Relaxed structures from a DFT study of these cases:
- an O vacancy with added N near the interface of amorphous Al2O3 on bixbyite In2O3(001)
- an O vacancy near the interface of amorphous Al2O3 on bixbyite In2O3(001)

They can include metastable forms and reference structures, such as a clean host or a free molecule. Learned potentials proposed many of the starting structures, and made any amorphous part.

A periodic cell (Al44In48NO137, charge +3), relaxed in r2SCAN:
230
Lattice="10.1571 0 0 0 10.1571 0 0 0 26.5713" pbc="T T T"
O 6.638 4.081 0.052
O 2.054 4.531 0.173
O 3.894 9.394 0.313
In 2.663 7.716 0.901
In 0.136 4.953 0.985
In 0.216 9.774 1.039
In 7.919 2.685 1.107
In 7.598 7.709 1.134
In 5.291 0.519 1.228
In 2.735 2.757 1.162
In 5.304 5.392 1.17
O 9.325 1.208 2.061
O 1.207 6.396 2.101
O 6.311 9.064 2.126
O 4.23 3.982 2.197
O 3.994 6.754 2.304
O 1.725 9.114 2.397
O 3.676 1.294 2.528
O 8.789 4.127 2.451
O 6.76 6.287 2.493
O 9.073 8.622 2.455
O 6.52 1.716 2.592
O 1.402 3.603 2.591
In 7.83 0.097 3.275
In 2.67 5.203 3.255
In 10.005 2.662 3.61
In 0.488 7.722 3.604
In 5.51 7.717 3.629
In 4.931 2.63 3.718
In 2.663 0.122 3.95
In 7.805 5.203 4.002
O 8.741 1.257 4.822
O 1.356 1.69 4.783
O 6.458 3.644 4.792
O 1.732 6.3 4.844
O 9.121 6.783 4.779
O 4.019 8.696 4.767
O 6.801 9.18 4.831
O 3.663 4.1 4.87
O 9.233 4.007 5.225
O 6.33 6.423 5.221
O 1.255 9.08 5.195
O 4.098 1.305 5.281
In 0.111 0.481 6.127
In 2.664 7.714 6.141
In 7.785 7.777 6.143
In 2.691 2.696 6.176
In 7.808 2.679 6.17
In 5.241 4.846 6.157
In 0.162 5.557 6.186
In 5.253 9.956 6.167
O 4.08 6.337 7.132
O 6.363 1.348 7.177
O 1.291 4.035 7.211
O 9.195 9.119 7.181
O 1.651 1.274 7.487
O 6.852 4.148 7.512
O 8.728 6.35 7.532
O 9.106 1.728 7.631
O 1.338 6.81 7.639
O 6.439 8.748 7.588
O 3.657 9.063 7.591
O 4.057 3.638 7.676
In 7.767 0.175 8.412
In 2.679 5.233 8.427
In 4.966 7.622 8.544
In 0.484 2.716 8.735
In 5.707 2.769 8.696
In 9.896 7.74 8.729
In 2.31 10.091 8.85
In 7.787 5.253 9.081
O 3.907 1.896 9.735
O 6.415 6.842 9.842
O 9.126 3.674 9.873
O 3.642 6.579 9.931
O 1.298 8.648 9.941
N 3.99 0.585 9.973
O 6.78 1.34 9.966
O 1.733 4.152 10.014
O 8.731 9.217 9.951
O 1.23 1.35 10.309
O 6.372 4.097 10.299
O 9.188 6.432 10.336
In 7.813 2.746 11.302
In 0.106 4.873 11.329
In 5.246 5.626 11.302
In 7.758 7.771 11.315
In 0.107 10.012 11.348
In 2.569 2.689 11.427
In 2.53 7.693 11.384
In 5.367 0.587 11.55
O 4.094 4.045 12.149
O 6.29 9.089 12.255
O 9.191 1.381 12.402
O 1.171 6.405 12.404
O 6.783 6.371 12.629
O 1.718 9.204 12.641
O 6.498 1.878 12.724
O 8.738 4.138 12.673
O 4 6.886 12.676
O 9.12 8.753 12.676
O 3.638 1.353 12.821
O 1.314 3.664 12.799
In 2.699 5.268 13.441
In 7.749 0.115 13.507
In 4.926 2.791 13.911
In 0.398 7.725 13.91
In 9.955 2.754 13.998
In 5.485 7.734 13.994
In 7.855 5.322 14.206
In 2.53 0.104 14.318
O 3.821 4.288 14.838
O 8.894 6.99 14.925
O 6.967 8.961 14.897
O 4.149 9.088 14.985
O 1.054 1.465 15.116
O 6.704 3.595 15.106
O 8.671 1.149 15.228
O 5.789 1.267 15.188
O 2.105 6.345 15.249
O 6.07 6.143 15.285
O 9.336 4.197 15.395
O 1.085 8.987 15.432
Al 7.234 2.022 15.813
Al 7.987 8.096 15.987
Al 4.757 0.186 16.089
Al 10.133 0.205 16.143
O 3.323 1.204 16.278
Al 6.029 4.742 16.313
Al 3.089 4.95 16.336
O 1.616 3.923 16.455
Al 1.726 7.304 16.739
Al 1.901 2.136 16.793
Al 0.053 4.787 16.803
O 9.121 9.079 16.944
O 4.624 4.085 17.161
O 0.165 6.519 17.266
O 7.481 4.875 17.407
O 7.032 7.611 17.366
O 5.628 9.961 17.534
O 0.605 1.118 17.572
O 7.303 2.099 17.563
O 3.014 6.222 17.618
O 1.439 8.565 17.999
O 9.784 3.963 18.407
Al 7.475 6.307 18.424
Al 9.839 8.131 18.373
O 2.414 2.823 18.531
Al 8.016 3.475 18.47
Al 5.859 8.404 18.511
Al 4.142 3.223 18.623
Al 6.513 0.855 18.719
O 4.167 8.195 18.956
Al 0.72 0.715 19.316
Al 3.755 6.405 19.338
O 5.961 6.511 19.269
Al 2.569 8.759 19.325
O 4.992 1.818 19.386
Al 1.089 3.584 19.507
O 8.78 6.96 19.454
O 6.82 9.421 19.584
O 9.728 9.515 19.643
O 6.892 3.938 19.725
O 4.195 4.586 19.721
O 2.42 0.286 19.786
O 7.697 1.467 20.014
O 2.162 7.247 20.128
O 0.269 2.178 20.241
Al 5.885 5.288 20.624
O 1.814 4.716 20.658
Al 8.208 9.864 20.673
Al 3.928 1.003 20.782
Al 6.489 2.564 20.92
O 4.359 6.342 21.213
Al 8.486 6.816 21.263
O 3.086 2.425 21.539
Al 3.614 4.217 21.51
Al 1.527 6.306 21.469
O 5.552 1.198 21.73
Al 9.311 2.283 21.674
O 7.224 5.721 21.741
O 5.427 3.922 21.793
O 7.85 8.399 21.808
O 3.721 9.472 21.768
O 9.975 6.147 21.973
O 9.126 0.544 22.052
O 7.78 2.99 22.082
Al 3.981 7.722 22.223
O 0.209 3.383 22.626
O 2.338 7.294 22.762
O 1.458 0.92 22.947
Al 1.898 2.786 22.931
Al 6.879 4.208 23.078
O 2.811 4.461 23.094
Al 2.909 10.129 23.187
Al 10.135 0.028 23.405
Al 9.905 4.965 23.391
Al 6.937 8.296 23.364
Al 5.71 1.158 23.475
O 5.203 7.763 23.53
O 0.073 8.513 23.933
O 6.884 10.008 24.003
O 4.088 0.882 24.118
O 6.157 2.71 24.145
O 8.362 4.669 24.141
O 6.015 5.354 24.187
O 7.9 7.311 24.442
O 0.858 5.81 24.514
Al 1.717 7.625 24.485
O 2.491 9.27 24.617
O 1.741 2.976 24.707
O 9.491 0.998 24.806
Al 4.857 6.496 24.901
Al 2.434 4.768 24.971
Al 7.45 5.703 25.328
O 3.139 6.754 25.337
Al 7.913 0.331 25.387
Al 9.411 7.729 25.381
Al 0.488 2.152 25.597
Al 5.378 3.183 25.639
O 4.236 4.565 25.584
Al 3.228 0.394 25.729
O 6.032 6.764 26.294
O 0.866 8.011 26.297
O 8.586 9.112 26.309
O 4.266 1.94 26.435
O 6.933 1.215 26.492
O 9.649 3.201 26.546
O 8.795 6.298 26.536
O 1.608 1.069 26.561

A periodic cell (Al44In48NO137, charge +3), relaxed in r2SCAN:
230
Lattice="10.1571 0 0 0 10.1571 0 0 0 26.5713" pbc="T T T"
O 6.655 4.111 0.051
O 2.085 4.543 0.169
O 3.909 9.402 0.318
In 2.668 7.738 0.927
In 0.158 4.968 1.011
In 7.935 2.705 1.125
In 0.228 9.792 1.06
In 5.303 0.531 1.249
In 2.753 2.769 1.185
In 5.319 5.417 1.19
In 7.622 7.727 1.161
O 9.337 1.23 2.068
O 1.227 6.417 2.114
O 6.33 9.082 2.142
O 4.247 3.999 2.205
O 4.012 6.778 2.319
O 1.745 9.137 2.413
O 3.694 1.311 2.541
O 8.805 4.146 2.46
O 6.778 6.302 2.504
O 9.1 8.643 2.47
O 6.539 1.734 2.6
O 1.413 3.633 2.598
In 7.849 0.113 3.305
In 2.693 5.231 3.286
In 10.019 2.679 3.633
In 0.521 7.749 3.638
In 4.952 2.654 3.742
In 5.534 7.734 3.659
In 2.694 0.139 3.978
In 7.82 5.214 4.023
O 8.771 1.266 4.842
O 1.377 1.708 4.788
O 6.47 3.666 4.812
O 9.143 6.798 4.78
O 4.047 8.711 4.806
O 6.824 9.183 4.849
O 3.69 4.136 4.886
O 1.775 6.35 4.868
O 9.245 4.019 5.237
O 6.356 6.429 5.23
O 1.299 9.104 5.222
O 4.125 1.322 5.289
In 0.16 0.496 6.165
In 2.706 2.72 6.176
In 7.809 2.683 6.187
In 5.253 4.89 6.207
In 0.194 5.58 6.183
In 2.713 7.769 6.221
In 7.806 7.77 6.176
In 5.274 9.954 6.201
O 6.374 1.342 7.188
O 1.306 4.068 7.197
O 4.147 6.428 7.21
O 9.235 9.119 7.176
O 1.698 1.315 7.514
O 6.826 4.102 7.538
O 8.788 6.35 7.537
O 9.121 1.728 7.635
O 1.394 6.822 7.649
O 6.478 8.731 7.61
O 4.044 3.654 7.675
O 3.71 9.188 7.681
In 7.792 0.154 8.39
In 2.722 5.25 8.429
In 0.497 2.739 8.707
In 5.606 2.691 8.718
In 4.989 7.73 8.729
In 10.012 7.783 8.722
In 2.591 0.211 9
In 7.824 5.196 9.038
O 6.497 6.699 9.817
O 3.964 1.648 9.864
O 9.143 3.663 9.876
O 1.459 8.781 9.9
O 8.776 9.191 9.93
O 6.8 1.265 9.967
O 1.741 4.143 9.982
O 3.668 6.414 9.997
O 1.229 1.383 10.316
O 6.373 3.996 10.317
O 9.275 6.429 10.296
N 4.699 8.857 10.733
In 7.802 7.69 11.217
In 5.169 0.804 11.343
In 2.639 2.695 11.331
In 7.829 2.708 11.279
In 0.154 4.882 11.302
In 5.269 5.559 11.292
In 0.131 10.008 11.294
In 2.684 7.796 11.373
O 5.734 8.813 11.668
O 4.161 3.971 12.183
O 9.234 1.403 12.397
O 1.21 6.446 12.367
O 8.735 4.144 12.649
O 6.769 6.439 12.63
O 8.999 8.795 12.614
O 6.483 1.708 12.683
O 3.996 6.787 12.736
O 1.639 9.203 12.669
O 3.617 1.318 12.837
O 1.347 3.659 12.75
In 2.682 5.244 13.427
In 7.8 0.198 13.508
In 0.374 7.751 13.833
In 4.899 2.749 13.92
In 9.996 2.792 13.969
In 5.365 7.632 14.067
In 7.858 5.327 14.178
In 2.501 0.099 14.311
O 6.928 8.917 14.701
O 3.809 4.272 14.844
O 8.888 7.012 14.88
O 4.115 9.072 15.018
O 1.03 1.466 15.112
O 6.695 3.574 15.077
O 8.653 1.143 15.239
O 5.783 1.251 15.204
O 6.085 6.112 15.294
O 2.119 6.329 15.254
O 9.325 4.205 15.375
O 1.056 8.97 15.421
Al 7.222 2.021 15.824
Al 7.942 8.119 15.908
Al 4.721 0.193 16.1
Al 10.123 0.202 16.137
O 3.297 1.213 16.272
Al 6.016 4.703 16.304
Al 3.063 4.956 16.325
O 1.59 3.921 16.445
Al 1.692 7.309 16.71
Al 1.877 2.144 16.792
Al 0.033 4.793 16.793
O 9.072 9.089 16.901
O 4.61 4.08 17.162
O 0.129 6.527 17.239
O 6.997 7.632 17.306
O 7.469 4.872 17.392
O 5.615 9.964 17.526
O 0.585 1.12 17.568
O 7.287 2.109 17.568
O 2.974 6.215 17.623
O 1.406 8.57 17.979
Al 9.805 8.148 18.342
O 9.768 3.974 18.402
Al 7.465 6.331 18.372
O 2.393 2.834 18.528
Al 8.002 3.485 18.475
Al 5.839 8.401 18.505
Al 4.122 3.23 18.625
Al 6.491 0.861 18.721
O 4.14 8.197 18.935
O 5.97 6.534 19.247
Al 0.698 0.73 19.314
Al 3.706 6.412 19.334
Al 2.541 8.768 19.302
O 4.967 1.819 19.379
O 8.756 6.979 19.424
Al 1.073 3.6 19.505
O 6.803 9.424 19.575
O 9.701 9.531 19.619
O 6.871 3.947 19.72
O 4.181 4.6 19.716
O 2.397 0.291 19.779
O 7.674 1.475 20.015
O 2.134 7.265 20.122
O 0.25 2.194 20.239
Al 5.873 5.311 20.607
O 1.803 4.735 20.652
Al 8.193 9.878 20.666
Al 3.912 1.01 20.782
Al 6.478 2.581 20.923
O 4.351 6.373 21.191
Al 8.468 6.829 21.242
O 3.071 2.438 21.531
Al 3.604 4.226 21.505
Al 1.512 6.325 21.471
O 5.539 1.218 21.731
Al 9.302 2.3 21.681
O 7.205 5.742 21.736
O 5.414 3.944 21.79
O 7.846 8.414 21.801
O 3.711 9.494 21.768
O 9.122 0.557 22.048
O 9.956 6.163 21.963
O 7.771 3.011 22.08
Al 3.974 7.743 22.215
O 0.201 3.401 22.628
O 2.332 7.311 22.758
Al 1.889 2.8 22.931
O 1.454 0.934 22.951
Al 6.861 4.229 23.077
O 2.806 4.475 23.086
Al 2.906 10.145 23.196
Al 10.129 0.046 23.409
Al 9.89 4.985 23.391
Al 6.946 8.317 23.364
Al 5.709 1.174 23.476
O 5.207 7.791 23.519
O 0.069 8.532 23.942
O 6.891 10.029 24.006
O 4.089 0.896 24.124
O 6.154 2.729 24.143
O 8.342 4.693 24.138
O 5.986 5.367 24.205
O 0.856 5.821 24.508
O 7.892 7.325 24.45
Al 1.716 7.638 24.492
O 2.499 9.279 24.623
O 1.741 2.993 24.705
O 9.492 1.022 24.809
Al 4.868 6.559 24.903
Al 2.439 4.783 24.958
O 3.144 6.752 25.322
Al 7.915 0.355 25.397
Al 7.443 5.711 25.352
Al 9.407 7.748 25.393
Al 0.498 2.168 25.606
O 4.237 4.547 25.589
Al 3.236 0.405 25.74
Al 5.401 3.174 25.66
O 6.031 6.787 26.303
O 0.874 8.021 26.3
O 8.589 9.136 26.319
O 4.275 1.944 26.449
O 6.931 1.258 26.485
O 8.8 6.315 26.544
O 1.617 1.083 26.566
O 9.667 3.228 26.552

A periodic cell (Al44In48NO137, charge +4, net moment 1 μB), relaxed in r2SCAN:
230
Lattice="10.1571 0 0 0 10.1571 0 0 0 26.5713" pbc="T T T"
O 6.699 4.112 0.054
O 2.14 4.551 0.169
O 3.908 9.349 0.311
In 0.186 4.96 0.941
In 2.655 7.705 0.921
In 0.228 9.777 1.034
In 7.963 2.705 1.126
In 2.754 2.753 1.147
In 5.302 5.39 1.148
In 7.615 7.708 1.146
In 5.282 0.494 1.253
O 9.335 1.211 2.057
O 1.22 6.394 2.098
O 6.326 9.064 2.133
O 4.26 3.969 2.189
O 4.002 6.747 2.31
O 1.731 9.114 2.406
O 3.686 1.285 2.541
O 8.829 4.143 2.453
O 6.762 6.281 2.487
O 9.088 8.627 2.457
O 6.538 1.71 2.576
O 1.43 3.598 2.578
In 2.687 5.195 3.246
In 7.846 0.098 3.274
In 10.032 2.673 3.602
In 0.499 7.719 3.604
In 5.517 7.709 3.628
In 4.95 2.626 3.713
In 2.671 0.12 3.959
In 7.821 5.205 3.991
O 8.755 1.263 4.815
O 1.367 1.691 4.784
O 6.474 3.644 4.786
O 1.744 6.295 4.84
O 9.132 6.786 4.78
O 4.035 8.694 4.785
O 6.816 9.183 4.832
O 3.679 4.1 4.868
O 9.253 4.009 5.223
O 6.342 6.426 5.218
O 1.269 9.078 5.208
O 4.112 1.308 5.29
In 0.11 0.482 6.114
In 5.251 4.851 6.143
In 2.676 7.704 6.138
In 7.795 7.776 6.139
In 2.703 2.703 6.167
In 7.83 2.684 6.157
In 0.174 5.559 6.182
In 5.272 9.958 6.16
O 4.088 6.335 7.132
O 6.386 1.35 7.176
O 1.305 4.038 7.214
O 9.205 9.121 7.187
O 1.651 1.284 7.478
O 6.875 4.167 7.491
O 8.735 6.349 7.529
O 9.107 1.726 7.641
O 1.348 6.815 7.643
O 6.438 8.748 7.588
O 3.659 9.072 7.631
O 4.068 3.627 7.693
In 7.77 0.168 8.417
In 2.685 5.231 8.432
In 4.976 7.61 8.548
In 0.486 2.72 8.731
In 5.754 2.79 8.659
In 9.889 7.728 8.728
In 2.223 10.039 8.797
In 7.793 5.256 9.08
O 3.918 1.831 9.688
O 6.42 6.832 9.843
N 4.004 0.593 9.902
O 9.124 3.663 9.875
O 3.645 6.57 9.936
O 6.716 1.32 9.984
O 1.732 4.131 10.019
O 1.294 8.626 9.951
O 8.733 9.219 9.954
O 1.276 1.313 10.291
O 6.371 4.086 10.288
O 9.185 6.428 10.336
In 7.812 2.746 11.306
In 0.094 4.874 11.336
In 5.243 5.615 11.306
In 7.753 7.768 11.319
In 2.534 7.679 11.397
In 0.112 10.002 11.36
In 2.535 2.694 11.456
In 5.375 0.618 11.606
O 4.089 4.024 12.143
O 6.266 9.087 12.236
O 9.196 1.379 12.387
O 1.162 6.403 12.404
O 6.774 6.372 12.628
O 1.727 9.204 12.634
O 8.725 4.14 12.673
O 3.996 6.865 12.682
O 9.117 8.745 12.677
O 3.656 1.334 12.766
O 6.522 1.896 12.753
O 1.294 3.669 12.81
In 7.764 0.106 13.514
In 2.683 5.27 13.452
In 4.926 2.802 13.928
In 0.392 7.709 13.929
In 9.934 2.758 14.01
In 5.471 7.726 14.004
In 7.839 5.321 14.212
In 2.51 0.095 14.332
O 3.783 4.268 14.837
O 8.876 6.989 14.927
O 6.958 8.957 14.887
O 4.14 9.09 14.976
O 1.044 1.477 15.107
O 6.687 3.596 15.112
O 8.658 1.155 15.224
O 5.773 1.264 15.184
O 2.087 6.361 15.246
O 6.045 6.131 15.283
O 9.315 4.199 15.396
O 1.052 9.013 15.413
Al 7.217 2.021 15.814
Al 7.976 8.099 15.991
Al 4.744 0.183 16.091
Al 10.117 0.211 16.145
O 3.305 1.201 16.263
Al 6.028 4.744 16.332
Al 3.078 4.934 16.346
O 1.594 3.926 16.452
Al 1.888 2.141 16.792
Al 0.026 4.781 16.812
Al 1.714 7.275 16.764
O 9.107 9.085 16.946
O 4.612 4.084 17.158
O 0.144 6.513 17.268
O 7.48 4.872 17.413
O 7.022 7.606 17.365
O 5.615 9.955 17.533
O 0.592 1.125 17.569
O 7.283 2.102 17.56
O 2.994 6.204 17.625
O 1.429 8.561 17.988
O 9.77 3.958 18.414
Al 7.475 6.306 18.429
Al 9.827 8.14 18.376
O 2.404 2.831 18.526
Al 8.004 3.462 18.487
Al 5.852 8.398 18.52
Al 4.132 3.228 18.626
Al 6.495 0.859 18.717
O 4.153 8.187 18.952
Al 0.711 0.73 19.316
Al 3.73 6.404 19.346
O 5.966 6.524 19.279
Al 2.556 8.765 19.317
O 4.976 1.82 19.376
Al 1.08 3.59 19.509
O 8.776 6.963 19.459
O 6.813 9.43 19.585
O 9.725 9.527 19.637
O 6.877 3.957 19.728
O 4.184 4.591 19.721
O 2.411 0.292 19.772
O 7.69 1.489 19.999
O 2.144 7.255 20.126
O 0.265 2.187 20.253
Al 5.874 5.304 20.63
O 1.805 4.721 20.662
Al 8.209 9.881 20.662
Al 3.915 1.009 20.773
Al 6.487 2.58 20.919
O 4.346 6.35 21.209
Al 8.473 6.814 21.267
O 3.075 2.426 21.541
Al 3.603 4.219 21.511
Al 1.506 6.31 21.468
O 5.547 1.205 21.713
Al 9.307 2.303 21.687
O 5.414 3.932 21.799
O 7.189 5.752 21.773
O 7.872 8.415 21.799
O 3.704 9.485 21.756
O 9.957 6.142 21.983
O 9.117 0.561 22.051
O 7.776 3.022 22.075
Al 3.962 7.738 22.197
O 0.203 3.385 22.658
O 2.328 7.295 22.754
Al 1.898 2.788 22.942
O 1.455 0.919 22.97
Al 6.841 4.22 23.086
O 2.814 4.46 23.097
Al 2.905 10.125 23.19
Al 6.968 8.328 23.343
Al 10.122 0.035 23.403
Al 9.882 4.968 23.408
Al 5.706 1.157 23.452
O 5.221 7.824 23.488
O 0.062 8.521 23.942
O 6.894 10.027 23.999
O 4.096 0.867 24.122
O 6.179 2.699 24.126
O 8.318 4.694 24.142
O 5.912 5.337 24.259
O 0.857 5.804 24.524
O 7.864 7.318 24.455
Al 1.712 7.6 24.48
O 2.519 9.232 24.612
O 1.767 2.974 24.72
O 9.489 1.012 24.806
Al 4.909 6.673 24.873
Al 2.474 4.768 24.951
O 3.181 6.686 25.29
Al 7.902 0.377 25.384
Al 7.429 5.689 25.364
Al 9.389 7.749 25.38
Al 0.508 2.147 25.59
O 4.301 4.408 25.604
Al 3.239 0.36 25.73
Al 5.519 3.026 25.709
O 6.026 6.804 26.31
O 0.871 8.002 26.293
O 8.569 9.151 26.316
O 6.884 1.332 26.428
O 4.277 1.88 26.462
O 9.681 3.203 26.544
O 8.798 6.312 26.535
O 1.619 1.048 26.554

A periodic cell (Al44In48NO137, charge +4, net moment 1 μB), relaxed in r2SCAN:
230
Lattice="10.1571 0 0 0 10.1571 0 0 0 26.5713" pbc="T T T"
O 9.655 3.237 0.006
O 2.01 4.419 0.036
O 6.693 4.136 0.069
O 3.919 9.364 0.304
In 0.075 4.976 1.046
In 2.659 7.774 0.991
In 0.208 9.793 1.073
In 2.742 2.656 1.248
In 7.939 2.704 1.178
In 5.33 5.406 1.2
In 7.616 7.732 1.187
In 5.288 0.497 1.285
O 9.324 1.226 2.069
O 1.264 6.376 2.055
O 4.215 3.968 2.16
O 6.332 9.078 2.153
O 4.012 6.751 2.314
O 1.729 9.134 2.42
O 1.398 3.625 2.548
O 8.8 4.146 2.491
O 6.779 6.288 2.509
O 9.107 8.628 2.469
O 3.697 1.259 2.571
O 6.532 1.72 2.587
In 7.853 0.101 3.342
In 2.703 5.199 3.311
In 0.514 7.721 3.648
In 10.029 2.672 3.674
In 5.538 7.711 3.686
In 4.953 2.639 3.764
In 2.689 0.111 4.029
In 7.809 5.204 4.063
O 8.785 1.257 4.847
O 1.388 1.696 4.8
O 6.476 3.642 4.812
O 1.754 6.327 4.838
O 9.139 6.782 4.781
O 4.033 8.684 4.781
O 6.819 9.159 4.845
O 3.695 4.102 4.877
O 9.245 4.005 5.244
O 6.353 6.407 5.239
O 1.277 9.08 5.212
O 4.131 1.303 5.284
In 0.171 0.476 6.206
In 2.719 2.683 6.218
In 7.815 2.67 6.223
In 5.261 4.858 6.234
In 0.185 5.555 6.214
In 2.695 7.741 6.218
In 7.805 7.756 6.197
In 5.273 9.941 6.211
O 6.38 1.329 7.18
O 1.308 4.029 7.194
O 4.128 6.397 7.18
O 9.225 9.096 7.18
O 1.732 1.265 7.548
O 6.833 4.094 7.545
O 8.77 6.332 7.539
O 9.145 1.704 7.633
O 1.374 6.789 7.636
O 6.465 8.719 7.601
O 3.677 9.172 7.583
O 4.056 3.623 7.677
In 7.795 0.139 8.407
In 2.714 5.215 8.431
In 0.519 2.693 8.742
In 4.959 7.713 8.692
In 9.987 7.754 8.745
In 5.614 2.664 8.755
In 2.65 0.155 9.052
In 7.81 5.21 9.073
O 6.471 6.766 9.839
O 6.83 1.264 9.948
O 4.034 1.609 9.916
O 9.149 3.647 9.86
O 1.399 8.743 9.88
O 8.775 9.184 9.947
O 1.757 4.099 9.98
O 3.666 6.382 9.963
O 1.268 1.34 10.336
O 6.384 4.025 10.293
O 9.244 6.416 10.317
N 4.27 9.037 10.371
In 2.69 2.648 11.341
In 7.819 2.703 11.265
In 0.165 4.854 11.289
In 5.284 5.571 11.279
In 7.771 7.747 11.267
In 2.671 7.768 11.326
In 0.14 9.976 11.306
In 5.255 0.595 11.371
O 4.158 3.999 12.163
O 6.268 9.104 12.195
O 1.25 6.408 12.34
O 9.197 1.337 12.363
O 8.773 4.108 12.636
O 6.834 6.361 12.625
O 6.458 1.815 12.651
O 1.372 3.625 12.745
O 4.048 6.837 12.678
O 9.101 8.715 12.676
O 1.691 9.18 12.67
O 3.643 1.3 12.848
In 7.699 0.131 13.431
In 2.746 5.234 13.373
In 0.46 7.734 13.795
In 4.922 2.737 13.881
In 10.006 2.692 13.891
In 5.486 7.718 13.944
In 7.843 5.252 14.153
In 2.57 0.071 14.285
O 3.842 4.283 14.831
O 7.037 8.881 14.801
O 8.994 6.943 15.026
O 4.165 9.057 15.01
O 1.067 1.393 15.087
O 6.66 3.574 15.085
O 8.676 1.112 15.193
O 5.835 1.208 15.185
O 2.143 6.33 15.215
O 9.257 4.047 15.337
O 6.149 6.165 15.266
O 1.071 8.896 15.467
Al 7.263 2.021 15.782
Al 7.968 8.1 16.002
Al 4.767 0.169 16.096
Al 10.12 0.205 16.096
O 3.349 1.206 16.291
Al 5.995 4.753 16.265
Al 3.019 4.963 16.28
O 1.584 3.86 16.358
Al 1.596 7.337 16.619
Al 1.904 2.106 16.739
Al 0.008 4.646 16.686
O 10.142 6.44 16.932
O 9.073 9.129 16.953
O 4.584 4.176 17.156
O 7.45 4.888 17.387
O 7.02 7.633 17.373
O 0.606 1.112 17.549
O 7.288 2.104 17.546
O 5.579 9.933 17.577
O 2.724 6.137 17.66
O 1.31 8.474 18.017
Al 7.974 3.495 18.449
O 9.764 3.994 18.363
Al 7.536 6.329 18.398
O 2.382 2.865 18.508
Al 9.725 8.365 18.461
Al 4.116 3.263 18.581
Al 5.839 8.364 18.574
Al 6.479 0.874 18.706
O 4.1 8.068 18.898
Al 0.734 0.828 19.309
Al 2.533 8.771 19.257
O 4.966 1.866 19.363
Al 3.464 6.343 19.355
O 6.149 6.638 19.396
O 8.863 7.026 19.421
Al 1.075 3.664 19.464
O 6.801 9.463 19.606
O 2.421 0.304 19.726
O 6.889 4.005 19.724
O 4.187 4.63 19.684
O 9.698 9.678 19.68
O 7.667 1.529 20.009
O 0.269 2.274 20.25
O 2.075 7.347 20.182
O 1.816 4.824 20.6
Al 5.872 5.369 20.615
Al 8.169 9.967 20.698
Al 3.912 1.052 20.753
Al 6.479 2.635 20.907
O 4.28 6.351 21.198
Al 8.442 6.856 21.24
O 3.055 2.471 21.517
Al 3.614 4.271 21.479
Al 1.463 6.371 21.5
O 5.536 1.253 21.707
Al 9.298 2.369 21.68
O 5.407 3.978 21.782
O 7.172 5.796 21.807
O 7.877 8.462 21.801
O 3.693 9.525 21.753
O 9.918 6.175 21.983
O 9.111 0.634 22.075
O 7.769 3.079 22.071
Al 3.94 7.766 22.178
O 0.206 3.438 22.66
O 2.315 7.333 22.777
Al 1.895 2.832 22.934
O 1.459 0.982 23.021
Al 6.825 4.267 23.087
O 2.806 4.481 23.063
Al 2.91 0.005 23.195
Al 6.966 8.357 23.341
Al 10.108 0.094 23.424
Al 5.705 1.198 23.444
Al 9.852 5.013 23.419
O 5.211 7.859 23.472
O 0.049 8.579 23.957
O 6.888 10.06 23.997
O 4.094 0.913 24.124
O 6.179 2.736 24.122
O 8.298 4.728 24.162
O 5.876 5.369 24.274
O 0.865 5.845 24.493
O 7.85 7.351 24.468
Al 1.696 7.648 24.503
O 2.537 9.258 24.615
O 9.47 1.061 24.827
O 1.72 3.064 24.756
Al 2.519 4.866 24.85
Al 4.918 6.74 24.883
O 3.18 6.663 25.276
Al 7.883 0.413 25.395
Al 7.409 5.714 25.39
Al 9.373 7.795 25.398
Al 0.479 2.181 25.628
O 4.292 4.372 25.56
Al 3.251 0.388 25.736
Al 5.537 3.014 25.729
O 6.018 6.825 26.326
O 0.878 8.028 26.29
O 8.554 9.19 26.33
O 6.848 1.384 26.413
O 4.258 1.891 26.483
O 8.787 6.345 26.549
O 1.614 1.079 26.558
